Relaxed crystal structures

NaYZnSe3 (Cmcm), relaxed in r2SCAN+rVV10:
{"group": "Cmcm", "cell": {"a": 4.029, "b": 13.401, "c": 10.891}, "sites": [["Na", "4c", 0, 0.2441, 0.25], ["Y", "4a", 0, 0, 0], ["Zn", "4c", 0, 0.5315, 0.25], ["Se", "4c", 0, 0.9189, 0.25], ["Se", "8f", 0, 0.3621, 0.5708]]}

NaCaYSe3 (Imm2), relaxed in r2SCAN+rVV10:
{"group": "Imm2", "cell": {"a": 4.128, "b": 5.805, "c": 12.574}, "sites": [["Y", "2a", 0, 0, 0], ["Ca", "2a", 0, 0, 0.3288], ["Na", "2a", 0, 0, 0.6645], ["Se", "2b", 0, 0.5, 0.9927], ["Se", "2b", 0, 0.5, 0.3431], ["Se", "2b", 0, 0.5, 0.6589]]}

NaYZnSe3 (R3m), relaxed in r2SCAN+rVV10:
{"group": "R3m", "cell": {"a": 4.06, "c": 30.796}, "sites": [["Na", "3a", 0, 0, 0.6068], ["Y", "3a", 0, 0, 0.3855], ["Zn", "3a", 0, 0, 0.849], ["Se", "3a", 0, 0, -0.0008], ["Se", "3a", 0, 0, 0.7699], ["Se", "3a", 0, 0, 0.2102]]}

TlCaYSe3 (Imm2), relaxed in r2SCAN+rVV10:
{"group": "Imm2", "cell": {"a": 4.142, "b": 6.034, "c": 13.171}, "sites": [["Y", "2a", 0, 0, 0], ["Ca", "2a", 0, 0, 0.3257], ["Tl", "2a", 0, 0, 0.6636], ["Se", "2b", 0, 0.5, 0.9803], ["Se", "2b", 0, 0.5, 0.3549], ["Se", "2b", 0, 0.5, 0.6547]]}
